Relaxed point defects in AgLiGa2O4 (P-3m1)

Each is one defect in a periodic cell, named by the atoms that it adds and removes. Nearby atoms may have rearranged, and its site needn't be the most stable one. Unless it was free, the lattice is the bulk crystal's, which may come from another functional.

Mg in place of one Ga atom (Ag24Ga47Li24MgO96, charge -1), relaxed in r2SCAN:
192
Lattice="-4.4194 -12.7576 0 -13.2581 2.5515 0 4.4194 -7.6545 -11.0179" pbc="T T T"
Ag -4.417 -17.865 -11.014
Ag -8.841 -15.315 -11.016
Ag -5.892 -15.316 -11.015
Ag -2.942 -15.316 -11.014
Ag -10.319 -12.76 -11.016
Ag -7.369 -12.761 -11.016
Ag -8.845 -10.204 -11.016
Ag 2.944 -10.203 -11.015
Ag -7.368 -7.651 -11.015
O -4.43 -17.862 -8.913
O -1.532 -17.827 -8.945
O -11.729 -15.274 -8.946
O -8.829 -15.309 -8.914
O -5.893 -15.31 -8.914
O -2.953 -15.301 -8.913
O -0.004 -15.291 -8.931
O -7.368 -12.757 -8.915
O -4.425 -12.757 -8.917
O -1.48 -12.751 -8.922
O -10.31 -12.746 -8.914
O -11.792 -10.199 -8.919
O -8.842 -10.203 -8.915
O -5.897 -10.207 -8.917
O -2.954 -10.207 -8.921
O -0.012 -10.206 -8.922
O -10.322 -7.66 -8.914
O -7.364 -7.662 -8.914
O -4.419 -7.658 -8.922
O -1.482 -7.659 -8.921
O 1.456 -7.663 -8.931
O -8.841 -5.169 -8.945
O -5.881 -5.111 -8.931
O -2.945 -5.108 -8.918
Ga -10.336 -16.162 -7.911
Ga -7.37 -16.161 -7.902
Ga -4.416 -16.164 -7.903
Ga -1.461 -16.178 -7.91
Ga -11.802 -13.624 -7.91
Ga -8.849 -13.61 -7.903
Ga -5.898 -13.61 -7.901
Ga -2.949 -13.611 -7.904
Ga -0.005 -13.61 -7.906
Ga -10.319 -11.056 -7.903
Ga -7.373 -11.055 -7.902
Ga -4.426 -11.057 -7.905
Ga -1.479 -11.056 -7.907
Ga -11.789 -8.5 -7.906
Ga -8.844 -8.496 -7.904
Ga -5.899 -8.501 -7.904
Ga -2.952 -8.505 -7.907
Ga -0.001 -8.502 -7.906
Ga -4.426 -5.951 -7.905
Ga -1.472 -5.954 -7.905
Ga 1.494 -5.957 -7.911
Ga -10.307 -5.932 -7.91
Ga -7.376 -5.931 -7.91
Mg -8.84 -3.401 -7.943
O -2.956 -17.005 -6.816
O -10.305 -14.453 -6.816
O -7.365 -14.454 -6.821
O -4.426 -14.456 -6.821
O -13.26 -14.397 -6.812
O -1.482 -14.446 -6.83
O -11.783 -11.895 -6.829
O -8.837 -11.905 -6.821
O -5.895 -11.906 -6.823
O -2.953 -11.905 -6.827
O -0.006 -11.906 -6.829
O -10.313 -9.358 -6.823
O -7.368 -9.36 -6.822
O -4.423 -9.359 -6.827
O -1.481 -9.358 -6.829
O -11.797 -6.814 -6.831
O -8.841 -6.813 -6.816
O -5.888 -6.815 -6.83
O -2.95 -6.806 -6.828
O -0.016 -6.806 -6.83
O -10.367 -4.284 -6.812
O -7.314 -4.283 -6.813
O -4.409 -4.253 -6.829
O -1.476 -4.25 -6.822
Li -8.842 -5.083 -5.562
Li -10.291 -2.566 -5.564
Li -7.39 -2.575 -5.565
Li -5.892 -15.312 -5.514
Li -2.94 -15.316 -5.52
Li -13.258 -12.769 -5.532
Li -10.32 -12.765 -5.521
Li -7.369 -12.76 -5.513
Li -4.42 -12.761 -5.514
Li -1.473 -12.763 -5.519
Li -11.785 -10.21 -5.519
Li -8.84 -10.206 -5.515
Li -5.895 -10.206 -5.515
Li -2.947 -10.208 -5.517
Li 0.002 -10.207 -5.52
Li -4.423 -7.654 -5.519
Li -1.472 -7.655 -5.52
Li -10.311 -7.649 -5.521
Li -7.369 -7.648 -5.52
Li -11.777 -5.1 -5.532
Li -5.902 -5.1 -5.532
Li -2.948 -5.103 -5.519
Li 0.008 -5.108 -5.521
Li -4.428 -2.556 -5.52
O -11.782 -13.609 -4.191
O -8.837 -13.611 -4.193
O -5.89 -13.611 -4.194
O -2.945 -13.611 -4.196
O -13.256 -11.06 -4.198
O -10.309 -11.06 -4.194
O -7.363 -11.06 -4.194
O -4.417 -11.059 -4.199
O -1.471 -11.059 -4.199
O -11.783 -8.51 -4.196
O -8.837 -8.51 -4.191
O -5.891 -8.509 -4.197
O -2.944 -8.508 -4.199
O -13.257 -5.958 -4.196
O -10.311 -5.961 -4.19
O -7.364 -5.96 -4.19
O -4.418 -5.956 -4.198
O -1.473 -5.957 -4.196
O -11.787 -3.405 -4.19
O -8.838 -3.406 -4.198
O -5.889 -3.405 -4.191
O -2.944 -3.404 -4.195
O 0.001 -3.405 -4.192
O -10.312 -0.852 -4.19
Ga -4.416 -14.461 -3.116
Ga -14.729 -11.911 -3.12
Ga -11.783 -11.911 -3.12
Ga -8.837 -11.911 -3.118
Ga -5.889 -11.911 -3.118
Ga -2.944 -11.911 -3.12
Ga -13.255 -9.361 -3.121
Ga -10.309 -9.361 -3.117
Ga -7.362 -9.36 -3.116
Ga -4.417 -9.359 -3.12
Ga -1.47 -9.359 -3.119
Ga -11.783 -6.808 -3.117
Ga -8.836 -6.807 -3.118
Ga -5.89 -6.808 -3.12
Ga -2.944 -6.807 -3.121
Ga -13.256 -4.258 -3.118
Ga -10.309 -4.257 -3.122
Ga -7.366 -4.255 -3.123
Ga -4.418 -4.257 -3.12
Ga -1.471 -4.257 -3.118
Ga -11.781 -1.706 -3.118
Ga -8.837 -1.707 -3.124
Ga -5.893 -1.707 -3.121
Ga -2.944 -1.706 -3.118
O -10.309 -12.762 -2.103
O -7.362 -12.761 -2.107
O -4.416 -12.758 -2.104
O -14.729 -10.209 -2.108
O -11.784 -10.21 -2.104
O -8.836 -10.21 -2.102
O -5.887 -10.211 -2.104
O -2.945 -10.21 -2.108
O -13.257 -7.66 -2.105
O -10.31 -7.66 -2.101
O -7.362 -7.66 -2.101
O -4.416 -7.658 -2.108
O -1.472 -7.659 -2.104
O -11.783 -5.107 -2.101
O -8.837 -5.106 -2.103
O -5.891 -5.107 -2.105
O -2.945 -5.107 -2.105
O -13.258 -2.555 -2.102
O -10.309 -2.556 -2.103
O -7.364 -2.556 -2.104
O -4.417 -2.555 -2.104
O -1.471 -2.554 -2.103
O -11.783 -0.003 -2.102
O -8.837 -0.004 -2.105
Ag -14.735 -10.204 -0.007
Ag -11.787 -10.208 -0.001
Ag -5.896 -10.204 -0.002
Ag -16.198 -7.652 -0.004
Ag -4.419 -7.658 -0.007
Ag -8.837 -5.108 0.001
Ag -5.892 -5.108 -0.003
Ag -2.95 -5.104 -0.002
Ag -7.367 -2.554 -0.003
Ag -4.42 -2.552 -0.002
Ag -10.316 -2.549 0
Ag -8.84 0.001 -0.002
Ag -5.889 -0.001 -0.002
Ag -2.942 0.001 -0.006
Ag 0 -0.007 -0.001
